Relaxed point defects in ZnMgO2 (Pna21)

Each is one defect in a periodic cell, named by the atoms that it adds and removes. Nearby atoms may have rearranged, and its site needn't be the most stable one. Unless it was free, the lattice is the bulk crystal's, which may come from another functional.

O in place of one Zn atom (Mg16O33Zn15, charge -3, atomic moments summing to 0.9 μB), loosely relaxed in r2SCAN:
64
Lattice="-5.644 -6.4945 5.1538 5.644 -6.4945 5.1538 -5.644 6.4945 5.1538" pbc="T T T"
Zn -0.523 -0.887 2.572
O 2.282 -5.696 4.575
O -3.313 -2.454 4.582
O -0.558 -0.873 4.61
O -3.305 0.807 4.576
O -0.428 -3.971 4.729
Zn 0.384 -5.69 5.168
Zn -2.466 -4.18 5.187
Zn 3.241 -4.056 5.162
Mg -5.191 -2.49 5.174
Mg 0.477 -2.371 5.218
Mg -2.387 -0.827 5.183
Zn -5.193 0.818 5.226
Zn -2.403 2.481 5.167
Mg -5.207 4.08 5.192
O -3.754 -5.663 5.571
O 3.212 -7.291 7.15
O -2.413 -0.751 7.13
O -2.405 2.395 7.14
O 0.455 -9.001 7.152
O -2.323 -7.368 7.219
O 0.455 -5.681 7.168
O 3.224 -4.067 7.176
O -5.234 -2.423 7.152
O 0.479 -2.392 7.161
O -5.246 0.814 7.211
O -5.28 3.931 7.175
O -2.321 -3.987 7.253
Mg -3.349 -5.675 7.581
Zn -3.37 -8.964 7.716
Zn 2.329 -8.958 7.746
Zn -0.438 -7.351 7.733
O -5.265 -5.714 7.716
Mg -6.179 -4.052 7.719
Mg -0.448 -4.017 7.701
Zn -3.333 -2.386 7.731
Mg 2.309 -5.68 7.765
Zn -6.253 -0.791 7.843
Zn -0.469 -0.732 7.805
Mg -3.373 0.821 7.766
Mg -6.35 2.305 7.927
O -7.88 0.863 8.983
O -0.651 -10.356 9.649
O -3.367 -8.914 9.687
O -0.389 -7.308 9.716
O -3.212 -5.688 9.687
O -0.384 -4.07 9.661
O -6.197 -3.991 9.715
O -3.372 -2.393 9.704
O -0.643 -1.022 9.67
O -8.962 -2.349 9.752
O -6.106 -0.898 9.83
Zn -5.194 -5.687 10.037
Mg -2.295 -7.358 10.125
Zn -2.302 -3.99 10.121
Mg -2.389 -0.803 10.325
Mg -8.077 -0.64 10.31
Mg -5.186 -2.485 10.357
O -2.361 -7.394 12.075
O -2.384 -3.951 12.076
O -5.186 -5.666 12.165
Mg -3.263 -5.674 12.519
Zn -3.303 -8.885 12.913
Mg -6.159 -4.119 12.919

Mg in place of one O atom (Mg17O31Zn16, charge +2), loosely relaxed in r2SCAN:
64
Lattice="-5.644 -6.4945 5.1538 5.644 -6.4945 5.1538 -5.644 6.4945 5.1538" pbc="T T T"
O -2.165 2.397 2.056
Zn -0.388 -0.912 2.395
Mg -1.148 1.251 3.533
O -3.094 0.898 4.404
O -0.464 -3.939 4.506
O -3.169 -2.351 4.46
O -0.47 -0.596 4.454
O 2.335 -5.661 4.622
O -3.242 -5.634 4.586
Zn -5.114 -5.712 5.058
Zn 0.386 -5.615 5.069
Zn 3.222 -4.016 5.077
Mg 0.472 -2.316 5.111
Zn -5.102 0.871 5.122
Mg -5.137 4.062 5.109
Zn -2.341 -3.979 5.185
Mg -2.332 -0.779 5.202
Zn -2.49 2.572 5.383
Mg -5.91 -3.666 6.733
O -2.456 -7.221 7.085
O 3.344 -7.175 7.1
O 0.362 -5.558 7.055
O 0.525 -2.407 7.089
O -5.128 0.786 7.101
O -5.12 3.999 7.084
O -5.302 -5.515 7.227
O -2.456 -3.938 7.165
O -7.836 -0.823 7.17
O -2.339 -0.785 7.165
O 0.493 -8.881 7.345
O -2.396 2.442 7.323
Mg 2.199 -5.629 7.544
Zn 2.559 -8.896 7.619
Zn -0.593 -7.141 7.621
Mg -3.366 -5.584 7.744
Mg -0.554 -3.947 7.688
Zn -3.567 -2.34 7.712
Zn -5.872 -1.018 7.689
Mg -6.083 2.393 7.694
Zn -3.278 -8.846 7.801
Zn -0.464 -0.851 7.772
Mg -3.318 0.787 7.804
Mg 0.581 -8.792 9.45
O -0.428 -7.187 9.608
O -3.226 -5.689 9.711
O -0.418 -4.022 9.652
O -8.923 -2.382 9.708
O -6.079 -0.826 9.734
O -3.266 -8.827 9.778
O -3.309 -2.404 9.755
O -0.46 -0.808 9.771
O -0.41 -10.438 9.86
O -6.141 -4.114 10.163
Zn -2.304 -4.023 10.245
Mg -7.958 -0.776 10.268
Mg -2.343 -0.792 10.273
Mg -2.226 -7.253 10.353
Mg -5.154 -2.423 10.398
Zn -4.951 -5.703 10.542
O -2.297 -4.077 12.24
O -5.07 -5.719 12.48
Mg -6.123 -4.111 12.739
Zn -3.213 -8.918 12.875
Mg -3.158 -5.698 12.931

Mg in place of one O atom (Mg17O31Zn16, charge +4), loosely relaxed in r2SCAN:
64
Lattice="-5.644 -6.4945 5.1538 5.644 -6.4945 5.1538 -5.644 6.4945 5.1538" pbc="T T T"
Zn -0.339 -0.955 2.415
Mg -1.216 1.131 3.486
O -0.481 -0.6 4.443
O -3.113 0.893 4.413
O -0.444 -3.955 4.502
O -3.194 -2.368 4.518
O -3.233 -5.654 4.551
O 2.333 -5.676 4.598
Zn -5.078 -5.769 5.073
Zn 0.413 -5.611 5.094
Zn -2.322 -4.01 5.126
Zn 3.131 -4.003 5.075
Mg 0.459 -2.302 5.109
Zn -5.087 0.879 5.084
Mg -5.132 4.051 5.072
Mg -2.338 -0.782 5.191
Zn -2.405 2.592 5.323
Mg -6.043 -3.853 6.684
O -5.085 3.995 7.037
O -2.446 -7.226 7.11
O 0.345 -5.625 7.051
O -2.437 -4.002 7.129
O 0.491 -2.425 7.082
O -2.315 -0.759 7.149
O -5.11 0.819 7.088
O 3.376 -7.144 7.178
O -5.291 -5.55 7.188
O 3.405 -4.116 7.181
O -2.356 2.437 7.262
O 0.493 -8.911 7.359
Mg 2.149 -5.649 7.577
Zn 2.574 -8.882 7.659
Zn -0.606 -7.18 7.665
Mg -0.513 -4.012 7.669
Mg -6.058 2.457 7.692
Zn -3.256 -8.877 7.765
Mg -3.374 -5.616 7.763
Zn -0.396 -0.822 7.757
Mg -3.291 0.814 7.784
Zn -6.232 -0.488 7.865
Zn -2.901 -2.371 7.953
Mg 0.579 -8.799 9.419
O -0.432 -4.031 9.631
O -3.293 -8.826 9.74
O -0.424 -7.216 9.676
O -3.239 -5.657 9.718
O -8.916 -2.38 9.685
O -6.085 -0.845 9.732
O -0.472 -0.813 9.744
O -3.287 -2.381 9.818
O -0.417 -10.436 9.884
O -6.114 -4.06 9.878
Mg -2.272 -7.252 10.3
Zn -2.275 -4.061 10.312
Mg -7.986 -0.791 10.31
Mg -5.156 -2.442 10.439
Mg -2.317 -0.744 10.358
Zn -4.999 -5.624 10.484
O -2.292 -7.312 12.275
O -2.282 -4.065 12.284
O -5.124 -5.67 12.419
Zn -3.268 -8.938 12.877
Mg -3.245 -5.657 12.897
Mg -6.145 -4.116 12.905

Mg in place of one O atom (Mg17O31Zn16, charge +3, atomic moments summing to 0.5 μB), loosely relaxed in r2SCAN:
64
Lattice="-5.644 -6.4945 5.1538 5.644 -6.4945 5.1538 -5.644 6.4945 5.1538" pbc="T T T"
O -2.2 2.385 2.04
Zn -0.354 -0.95 2.402
Mg -1.192 1.158 3.475
O -0.471 -0.603 4.442
O -3.109 0.895 4.408
O -0.45 -3.949 4.501
O -3.177 -2.356 4.491
O 2.336 -5.67 4.604
O -3.25 -5.639 4.566
Zn -5.103 -5.727 5.105
Zn 0.403 -5.615 5.077
Zn -2.326 -3.998 5.143
Zn 3.169 -4.012 5.111
Mg 0.468 -2.309 5.107
Zn -5.09 0.88 5.097
Mg -5.129 4.056 5.09
Mg -2.327 -0.776 5.192
Zn -2.411 2.585 5.338
Mg -5.957 -3.711 6.753
O 0.35 -5.588 7.048
O -2.45 -7.227 7.094
O 3.365 -7.152 7.147
O -2.444 -3.984 7.137
O 0.506 -2.414 7.085
O -5.117 0.792 7.092
O -5.096 3.981 7.06
O -5.298 -5.531 7.204
O -2.328 -0.775 7.156
O -2.354 2.434 7.279
O 0.488 -8.902 7.36
Zn 2.561 -8.886 7.641
Zn -0.597 -7.161 7.639
Mg 2.165 -5.637 7.564
Mg -0.538 -3.977 7.676
Mg -6.074 2.411 7.691
Zn -3.253 -8.875 7.777
Mg -3.372 -5.607 7.754
Zn -3.237 -2.364 7.829
Zn -6.06 -0.775 7.77
Zn -0.429 -0.836 7.774
Mg -3.299 0.807 7.788
Mg 0.581 -8.78 9.464
O -0.435 -7.19 9.638
O -0.424 -4.022 9.638
O -3.239 -5.665 9.714
O -8.915 -2.382 9.697
O -6.081 -0.839 9.734
O -3.278 -8.832 9.753
O -3.303 -2.389 9.786
O -0.461 -0.805 9.766
O -0.42 -10.426 9.89
O -6.121 -4.082 9.941
Mg -2.261 -7.249 10.321
Zn -2.286 -4.04 10.276
Mg -7.976 -0.776 10.283
Mg -2.327 -0.766 10.32
Mg -5.162 -2.442 10.424
Zn -4.99 -5.64 10.504
O -2.261 -7.315 12.295
O -2.293 -4.067 12.259
O -5.109 -5.687 12.442
Zn -3.245 -8.937 12.879
Mg -3.21 -5.676 12.91
Mg -6.131 -4.115 12.91

Zn in place of one O atom (Mg16O31Zn17, charge +4), relaxed in r2SCAN:
64
Lattice="-5.644 -6.4945 5.1538 5.644 -6.4945 5.1538 -5.644 6.4945 5.1538" pbc="T T T"
Zn -0.352 -0.868 2.532
O -0.302 -0.847 4.501
O -3.301 -5.701 4.568
O 2.304 -5.722 4.649
O -0.486 -4.074 4.562
O -3.361 0.704 4.611
O -3.358 -2.338 4.684
Mg -2.108 -0.799 4.993
Zn -5.294 1.044 4.951
Mg 0.554 -2.482 5.131
Mg -5.188 4.092 5.147
Zn -5.192 -5.707 5.151
Zn 0.447 -5.666 5.238
Zn -2.383 -4.068 5.16
Zn 3.288 -4.088 5.208
Zn -2.447 2.425 5.178
Zn -4.34 -0.9 6.01
O -2.602 -0.837 7.025
O -5.154 -5.665 7.134
O -2.393 -4.06 7.147
O 0.438 -2.462 7.091
O -5.176 0.684 7.104
O -2.452 2.378 7.127
O -5.165 3.977 7.101
O -2.383 -7.321 7.184
O 3.335 -7.282 7.248
O 0.431 -5.693 7.235
O 3.264 -4.101 7.2
O 0.456 -9.006 7.369
Zn -0.541 -7.28 7.647
Zn 2.497 -8.942 7.719
Mg -0.502 -4.049 7.664
Mg -6.11 2.417 7.747
Zn -3.304 -8.964 7.778
Mg -3.304 -5.692 7.758
Mg 2.293 -5.708 7.761
Zn -0.39 -0.86 7.767
Mg -6.293 -4.37 7.923
Mg -3.325 0.844 7.872
Zn -2.886 -2.47 8.013
Zn -6.396 -0.512 8.019
Mg 0.413 -9.116 9.411
O -0.563 -10.704 9.582
O -0.581 -3.921 9.633
O -3.221 -8.946 9.746
O -3.195 -5.722 9.719
O -8.975 -2.446 9.72
O -0.544 -0.832 9.702
O -6.121 -4.074 9.818
O -3.341 -2.405 9.846
O -0.311 -7.378 9.925
O -6.146 -0.863 9.855
Zn -5.062 -5.727 10.296
Mg -2.289 -7.351 10.356
Zn -2.398 -4.089 10.391
Mg -8.073 -0.843 10.375
Mg -2.349 -0.78 10.427
Mg -5.195 -2.467 10.464
O -2.388 -7.316 12.322
O -5.198 -5.76 12.252
O -2.347 -4.118 12.363
Mg -6.251 -4.242 12.745
Zn -3.333 -8.962 12.905
Mg -3.373 -5.701 12.914

Zn in place of one O atom (Mg16O31Zn17, charge -2), loosely relaxed in r2SCAN:
64
Lattice="-5.644 -6.4945 5.1538 5.644 -6.4945 5.1538 -5.644 6.4945 5.1538" pbc="T T T"
O 0.419 -2.41 2.009
Zn -0.44 -0.749 2.635
O -3.16 -2.468 4.307
O -3.25 0.795 4.548
O 2.43 -5.652 4.557
O -3.318 -5.629 4.585
O -0.469 -3.982 4.594
O -0.504 -0.816 4.623
Zn 0.528 -5.589 5.101
Zn -2.404 2.445 5.147
Zn -5.2 -5.573 5.18
Zn 3.346 -4.005 5.186
Mg 0.464 -2.407 5.226
Mg -2.41 -0.87 5.209
Mg -5.157 4.042 5.201
Zn -2.361 -3.997 5.251
Zn -5.131 0.508 5.311
Zn -4.648 -1.81 6.637
O -2.514 -7.33 7.05
O 3.373 -7.207 7.083
O 0.637 -5.642 7.078
O -2.439 2.426 7.139
O 0.452 -8.908 7.24
O -5.213 -5.587 7.171
O -2.107 -4.296 7.201
O 3.388 -4.032 7.168
O 0.486 -2.47 7.187
O -2.349 -0.819 7.21
Zn -0.599 -7.109 7.424
O -5.221 0.886 7.35
Zn 2.508 -8.906 7.486
Mg -3.337 -5.703 7.728
Zn -3.345 -8.945 7.776
Mg 2.445 -5.65 7.75
Mg -0.309 -4.135 7.84
Mg -6.032 -3.896 7.841
Zn -6.333 -0.803 7.84
Zn -0.469 -0.835 7.764
Mg -3.324 0.793 7.755
Mg -6.155 2.49 7.799
Zn -3.227 -2.861 8.059
Mg 0.497 -8.743 9.393
O -0.695 -7.174 9.361
O -0.467 -10.472 9.583
O -3.342 -5.704 9.693
O -8.959 -2.414 9.719
O -3.325 -8.91 9.761
O -0.342 -4.14 9.803
O -6.117 -3.997 9.841
O -0.388 -0.796 9.756
O -6.153 -0.744 9.915
O -3.155 -2.448 10.027
Mg -2.362 -7.294 10.318
Zn -5.2 -5.68 10.332
Zn -2.226 -4.209 10.333
Mg -5.119 -2.377 10.335
Mg -8.07 -0.78 10.277
Mg -2.25 -0.746 10.291
O -2.545 -7.188 12.282
O -5.223 -5.658 12.311
O -2.322 -4.138 12.283
Mg -6.218 -4.081 12.762
Zn -3.253 -8.913 12.886
Mg -3.396 -5.598 12.942

Zn in place of one O atom (Mg16O31Zn17, charge -4), loosely relaxed in r2SCAN:
64
Lattice="-5.644 -6.4945 5.1538 5.644 -6.4945 5.1538 -5.644 6.4945 5.1538" pbc="T T T"
Zn -0.516 -1.044 2.702
O 2.366 -5.693 4.599
O -0.492 -4.103 4.604
O -3.341 -2.508 4.644
O -3.295 0.773 4.554
O -0.609 -1.029 4.744
Zn -5.169 -5.665 4.875
Mg 0.514 -2.519 5.148
Zn -2.428 -4.176 5.216
Zn 3.43 -4.091 5.173
Mg -5.199 -2.638 5.213
Mg -2.451 -0.87 5.2
Zn -5.187 0.798 5.18
Zn -2.526 2.474 5.186
Zn 0.5 -5.658 5.265
Mg -5.199 4.206 5.254
O 0.506 -8.916 7.121
O 3.182 -7.396 7.135
Zn -5.206 -5.659 7.111
O 0.527 -2.443 7.082
O -2.473 -0.797 7.137
O -2.469 2.422 7.144
O -2.245 -7.255 7.183
O 0.568 -5.643 7.241
O -2.152 -4.02 7.198
O 3.286 -4.002 7.195
O -5.222 -2.276 7.174
O -5.183 0.815 7.168
O -5.199 3.806 7.183
Zn -0.502 -0.784 7.471
Zn -3.327 -8.859 7.735
Mg 2.47 -5.695 7.746
Zn -3.326 -2.508 7.734
Zn 2.32 -8.991 7.828
Zn -0.366 -7.313 7.801
Mg -0.325 -3.999 7.8
Zn -6.174 -0.719 7.813
Mg -3.338 0.817 7.787
Mg -6.19 2.322 7.814
Mg -2.99 -5.607 7.971
Mg -6.232 -3.71 8.008
O -0.518 -10.503 9.334
O -0.526 -0.894 9.433
O -8.859 0.801 9.372
O -3.265 -8.966 9.733
Zn -5.206 -5.697 9.728
O -0.369 -3.991 9.747
O -3.271 -2.36 9.734
O -0.38 -7.405 9.78
O -8.992 -2.317 9.788
O -6.147 -0.747 9.795
O -3.019 -5.708 9.925
O -6.254 -3.803 9.973
Mg -2.246 -7.425 10.324
Zn -2.27 -3.945 10.327
Mg -2.246 -0.77 10.326
Mg -5.108 -2.295 10.362
Mg -8.05 -0.695 10.351
O -5.21 -5.678 11.984
O -2.345 -7.338 12.257
O -2.343 -4.045 12.289
Mg -6.171 -4.063 12.518
Mg -3.356 -5.691 12.554
Zn -3.321 -8.883 12.96

Zn in place of one O atom (Mg16O31Zn17, charge -3, atomic moments summing to 0.5 μB), loosely relaxed in r2SCAN:
64
Lattice="-5.644 -6.4945 5.1538 5.644 -6.4945 5.1538 -5.644 6.4945 5.1538" pbc="T T T"
Zn -0.61 -1.019 2.77
O -3.291 0.774 4.54
O 2.355 -5.696 4.598
O -0.475 -4.09 4.583
O -3.327 -2.503 4.645
O -0.598 -1.013 4.761
Zn -5.162 -5.654 4.869
Zn 0.481 -5.67 5.241
Zn -2.404 -4.179 5.191
Zn 3.402 -4.093 5.158
Mg -5.194 -2.603 5.188
Mg 0.514 -2.515 5.172
Mg -2.448 -0.86 5.214
Zn -5.181 0.804 5.169
Zn -2.51 2.458 5.19
Mg -5.189 4.18 5.216
O 0.506 -8.92 7.129
O 3.197 -7.388 7.121
Zn -5.189 -5.682 7.111
O 0.511 -2.442 7.103
O -2.464 -0.79 7.15
O -2.467 2.426 7.147
O -2.255 -7.279 7.163
O 0.543 -5.648 7.222
O -2.191 -4.031 7.186
O 3.26 -4.002 7.173
O -5.218 -2.35 7.167
O -5.174 0.835 7.159
O -5.216 3.935 7.176
Zn -0.497 -0.779 7.501
Zn -3.314 -8.869 7.742
Mg 2.443 -5.694 7.728
Zn -3.313 -2.492 7.732
Zn 2.322 -8.991 7.826
Zn -0.372 -7.318 7.796
Mg -0.352 -4.007 7.787
Zn -6.129 -0.731 7.791
Mg -3.333 0.821 7.792
Mg -6.157 2.372 7.788
Mg -2.95 -5.64 7.979
Mg -6.291 -3.733 8.013
O -0.523 -10.493 9.37
O -8.856 0.799 9.38
O -0.516 -0.884 9.471
O -3.276 -8.954 9.732
O -0.379 -3.997 9.74
O -3.279 -2.375 9.723
O -0.39 -7.388 9.778
Zn -5.189 -5.697 9.784
O -8.976 -2.338 9.779
O -6.136 -0.773 9.769
O -3.039 -5.708 9.931
O -6.232 -3.836 9.961
Mg -2.25 -7.422 10.34
Zn -2.274 -3.948 10.333
Mg -2.264 -0.778 10.306
Mg -8.034 -0.707 10.327
Mg -5.109 -2.313 10.368
O -5.199 -5.677 12.024
O -2.319 -7.345 12.271
O -2.324 -4.033 12.292
Mg -3.33 -5.688 12.566
Mg -6.167 -4.065 12.555
Zn -3.329 -8.875 12.949

One O vacancy (Mg40O79Zn40, charge +2), relaxed in r2SCAN:
159
Lattice="0 12.989 0 5.644 6.4945 -10.3076 -11.288 6.4945 -5.1538" pbc="T T T"
O -2.349 12.197 -13.481
O -5.15 13.806 -13.487
O -2.334 15.4 -13.468
O -2.351 18.706 -13.491
O -5.162 20.329 -13.475
O -2.354 21.904 -13.466
O -5.15 23.54 -13.507
Zn -3.267 10.557 -12.874
Zn -6.099 12.138 -12.892
Zn -0.465 12.17 -12.865
Mg -3.294 13.79 -12.867
Mg -0.432 15.386 -12.88
Zn -0.407 18.69 -12.871
Mg -3.295 20.312 -12.861
Mg -0.49 21.922 -12.871
Mg -6.117 21.976 -12.897
Mg -6.317 15.105 -12.766
Zn -2.834 17.056 -12.719
Zn -6.319 19.034 -12.749
O -0.473 8.936 -10.9
O -3.298 10.57 -10.891
O 2.348 10.568 -10.884
O -6.099 12.183 -10.907
O -0.474 12.167 -10.877
O -3.284 13.8 -10.9
O 2.346 13.79 -10.889
O -0.479 15.447 -10.912
O -6.098 15.46 -10.909
O -3.287 17.067 -10.871
O 2.342 17.06 -10.881
O -6.101 18.644 -10.901
O -0.489 18.641 -10.891
O -3.283 20.271 -10.899
O 2.339 20.265 -10.891
O -6.095 21.926 -10.928
Zn -2.36 8.941 -10.295
Zn 3.267 8.925 -10.335
Mg -5.159 10.559 -10.3
Mg 0.475 10.55 -10.308
Mg -7.966 12.203 -10.324
Mg -2.341 12.174 -10.3
Mg 3.298 12.175 -10.321
Zn -5.152 13.795 -10.265
Zn 0.451 13.803 -10.289
Zn -8.022 15.441 -10.269
Zn 3.279 15.431 -10.295
Mg -5.149 17.046 -10.267
Mg 0.481 17.043 -10.281
Mg -7.989 18.659 -10.272
Mg 3.302 18.661 -10.294
Zn -5.145 20.322 -10.268
Zn 0.445 20.285 -10.293
Zn -7.985 21.901 -10.323
Zn -2.332 15.391 -10.236
Mg -2.327 18.696 -10.239
O -7.974 12.224 -8.351
O 3.292 5.702 -8.309
O 0.419 7.307 -8.303
O -7.965 8.882 -8.329
O -2.373 8.92 -8.312
O 3.249 8.91 -8.333
O -5.189 10.538 -8.33
O 0.453 10.541 -8.335
O -2.372 12.195 -8.332
O 3.267 12.188 -8.339
O -5.166 13.828 -8.3
O 0.431 13.833 -8.297
O -7.978 15.419 -8.306
O -2.342 15.416 -8.271
O 3.297 15.41 -8.293
O -5.166 17.032 -8.319
O 0.47 17.032 -8.304
O -7.979 18.676 -8.321
O -2.35 18.681 -8.283
O -5.162 20.293 -8.306
Zn -8.774 10.552 -7.785
Mg -3.3 7.309 -7.702
Mg 2.271 7.286 -7.749
Mg -6.102 8.915 -7.715
Mg -0.511 8.937 -7.73
Zn 2.313 10.544 -7.713
Zn -3.296 10.559 -7.718
Zn -6.084 12.184 -7.711
Zn -0.489 12.176 -7.732
Mg -8.934 13.817 -7.723
Mg -3.302 13.8 -7.704
Mg 2.286 13.823 -7.743
Mg -6.119 15.432 -7.701
Mg -0.484 15.445 -7.654
Zn -8.928 17.049 -7.715
Zn -3.289 17.048 -7.687
Zn 2.348 17.047 -7.686
Zn -6.098 18.663 -7.701
Zn -0.466 18.65 -7.667
Mg -8.933 20.277 -7.722
Mg -10.788 10.562 -5.919
O -8.927 7.295 -5.75
O 2.374 7.315 -5.78
O -0.467 8.949 -5.759
O -8.884 10.569 -5.755
O -8.933 13.784 -5.753
O 2.38 13.768 -5.776
O 2.354 4.076 -5.68
O -0.449 5.654 -5.662
O -3.281 7.293 -5.74
O -6.1 8.939 -5.745
O -3.289 10.565 -5.731
O 2.355 10.572 -5.738
O -6.106 12.163 -5.728
O -0.47 12.16 -5.743
O -3.285 13.777 -5.74
O -6.11 15.439 -5.737
O -0.446 15.456 -5.665
O -8.932 17.064 -5.733
O -3.292 17.057 -5.708
O -6.109 18.653 -5.723
Zn -10.814 7.295 -5.175
Zn 0.477 7.331 -5.167
Zn -7.984 8.917 -5.166
Mg 0.481 10.554 -5.15
Mg -7.97 12.19 -5.157
Zn -10.814 13.819 -5.175
Zn 0.484 13.775 -5.166
Mg -10.798 17.054 -5.167
Mg -2.344 5.683 -5.145
Zn -5.169 7.294 -5.144
Zn -2.357 8.93 -5.138
Mg -5.152 10.552 -5.146
Mg -2.334 12.17 -5.141
Zn -5.176 13.806 -5.144
Zn -7.999 15.43 -5.147
Zn -2.372 15.413 -5.138
Mg -5.161 17.045 -5.13
Mg -7.975 18.669 -5.144
Mg 0.505 4.063 -5.025
O -5.186 4.041 -3.162
O -2.377 5.693 -3.171
O -5.161 7.295 -3.158
O 0.494 7.351 -3.169
O -5.189 10.533 -3.171
O 0.48 10.538 -3.179
O -2.358 12.188 -3.167
O -5.178 13.825 -3.155
O 0.498 13.775 -3.173
O -2.384 15.397 -3.15
O -2.35 8.912 -3.146
O 0.481 4.036 -2.956
Mg -0.53 2.33 -2.633
Zn -3.307 4.05 -2.567
Zn -0.519 5.793 -2.632
Mg -3.31 7.31 -2.559
Mg -0.484 8.949 -2.571
Zn -3.286 10.549 -2.565
Zn -0.47 12.155 -2.575
Mg -3.322 13.785 -2.56
O -0.483 2.423 -0.628
O -0.482 5.7 -0.594
O -0.473 8.95 -0.594
O -0.478 12.164 -0.582

One interstitial Zn atom (Mg40O80Zn41, charge +2), relaxed in r2SCAN:
161
Lattice="0 12.989 0 5.644 6.4945 -10.3076 -11.288 6.4945 -5.1538" pbc="T T T"
O -2.307 12.26 -13.618
O -5.186 13.809 -13.478
O -2.277 15.311 -13.543
O -5.155 17.021 -13.491
O -2.338 18.661 -13.485
O -5.153 20.301 -13.459
O -2.334 21.909 -13.471
O -5.162 23.52 -13.489
Zn -3.29 10.533 -12.903
Zn -6.119 12.162 -12.881
Mg -6.13 15.425 -12.882
Zn -3.283 17.039 -12.902
Zn -6.094 18.671 -12.86
Zn -0.437 18.686 -12.887
Mg -3.289 20.285 -12.877
Mg -6.112 21.903 -12.857
Mg -0.461 21.904 -12.892
Zn -0.406 12.063 -12.771
Mg -3.387 13.78 -12.809
Mg -0.424 15.523 -12.767
O -0.437 8.954 -10.928
O -3.262 10.595 -10.934
O 2.366 10.573 -10.893
O -6.081 12.154 -10.896
O -0.46 12.162 -10.854
O -3.27 13.774 -10.88
O 2.32 13.782 -10.932
O -6.08 15.434 -10.911
O -3.264 17.024 -10.929
O 2.37 17.054 -10.889
O -0.436 18.646 -10.907
O -6.087 18.651 -10.856
O -3.257 20.272 -10.9
O 2.378 20.282 -10.918
O -6.074 21.922 -10.874
O -0.443 15.446 -10.845
Zn -2.324 8.944 -10.344
Zn 3.301 8.93 -10.314
Mg 0.514 10.539 -10.272
Mg -5.126 10.555 -10.298
Mg -7.953 12.181 -10.323
Mg -2.324 12.175 -10.251
Mg 3.288 12.195 -10.288
Zn -5.182 13.794 -10.28
Zn -7.981 15.409 -10.326
Zn -2.34 15.411 -10.259
Zn 3.264 15.404 -10.277
Mg -5.129 17.033 -10.301
Mg 0.522 17.065 -10.258
Mg -2.301 18.641 -10.345
Mg -7.954 18.659 -10.255
Mg 3.323 18.671 -10.316
Zn -5.139 20.284 -10.29
Zn 0.486 20.295 -10.323
Zn -7.966 21.914 -10.271
Zn 0.481 13.802 -10.231
O -2.309 8.944 -8.361
O -7.975 12.204 -8.354
O -2.31 18.648 -8.381
O 3.3 5.688 -8.343
O 0.486 7.318 -8.338
O 3.304 8.92 -8.325
O -5.154 10.533 -8.319
O 0.499 10.548 -8.312
O -2.336 12.19 -8.298
O 3.312 12.199 -8.313
O -5.158 13.81 -8.299
O 0.497 13.806 -8.265
O -7.972 15.38 -8.337
O -2.337 15.402 -8.289
O 3.31 15.392 -8.288
O -5.161 17.038 -8.314
O 0.499 17.018 -8.3
O -5.126 20.303 -8.261
O -7.985 8.929 -8.249
O -7.992 18.65 -8.244
Mg -3.203 7.3 -7.839
Zn -8.959 10.607 -7.809
Zn -8.979 16.962 -7.808
Zn -6.082 18.666 -7.751
Mg 2.351 7.304 -7.749
Mg -6.103 8.931 -7.745
Mg -0.449 8.93 -7.743
Zn -3.26 10.545 -7.722
Zn 2.388 10.557 -7.71
Zn -6.099 12.173 -7.727
Zn -0.446 12.169 -7.691
Mg -8.951 13.791 -7.741
Mg -3.294 13.796 -7.706
Mg 2.361 13.792 -7.664
Mg -6.118 15.418 -7.73
Mg -0.467 15.418 -7.703
Zn -3.258 17.049 -7.726
Zn 2.388 17.04 -7.711
Zn -0.428 18.668 -7.737
Mg -8.937 20.292 -7.735
O -3.093 7.285 -5.859
O -0.411 5.655 -5.755
O 2.385 7.285 -5.781
O -0.419 8.94 -5.777
O -9.009 10.686 -5.79
O -8.951 13.769 -5.769
O -6.117 15.466 -5.754
O -9.041 16.894 -5.808
O 2.393 4.056 -5.714
O -6.149 5.759 -5.666
O -8.822 7.28 -5.709
O -6.126 8.873 -5.713
O -3.289 10.55 -5.736
O 2.383 10.573 -5.713
O -6.116 12.146 -5.735
O -0.461 12.165 -5.711
O -3.29 13.785 -5.74
O 2.384 13.778 -5.684
O -0.458 15.43 -5.734
O -3.29 17.08 -5.739
Zn -4.883 7.317 -5.391
Zn -8.12 9.117 -5.356
Mg -8.102 18.446 -5.376
Mg 0.515 4.045 -5.164
Mg -2.254 5.649 -5.164
Zn -10.823 7.299 -5.15
Zn 0.505 7.299 -5.164
Zn -2.274 8.97 -5.157
Mg -10.859 10.59 -5.155
Mg 0.503 10.552 -5.169
Zn -5.179 13.805 -5.166
Zn -8 15.357 -5.154
Zn -2.353 15.423 -5.151
Mg -10.871 16.987 -5.153
Mg -5.147 10.553 -5.142
Mg -7.975 12.215 -5.148
Mg -2.334 12.174 -5.149
Zn -10.834 13.792 -5.15
Zn 0.47 13.799 -5.122
Mg -5.148 17.061 -5.15
Zn -6.988 7.3 -4.255
O -5.155 4.034 -3.187
O 0.448 4.049 -3.192
O -2.377 5.708 -3.203
O -5.244 7.336 -3.24
O 0.473 7.313 -3.176
O -2.374 8.895 -3.184
O 0.433 10.517 -3.201
O -5.149 10.554 -3.182
O -2.343 12.188 -3.178
O -5.161 13.814 -3.18
O -2.342 15.407 -3.163
O 0.49 13.806 -3.124
Mg -0.478 2.431 -2.58
Zn -3.248 4.051 -2.569
Zn -0.479 5.693 -2.584
Mg -3.324 7.301 -2.586
Mg -0.503 8.903 -2.581
Zn -3.253 10.554 -2.567
Zn -0.461 12.163 -2.576
Mg -3.294 13.797 -2.583
O -0.432 2.444 -0.604
O -0.508 5.686 -0.598
O -0.515 8.902 -0.611
O -0.437 12.154 -0.579
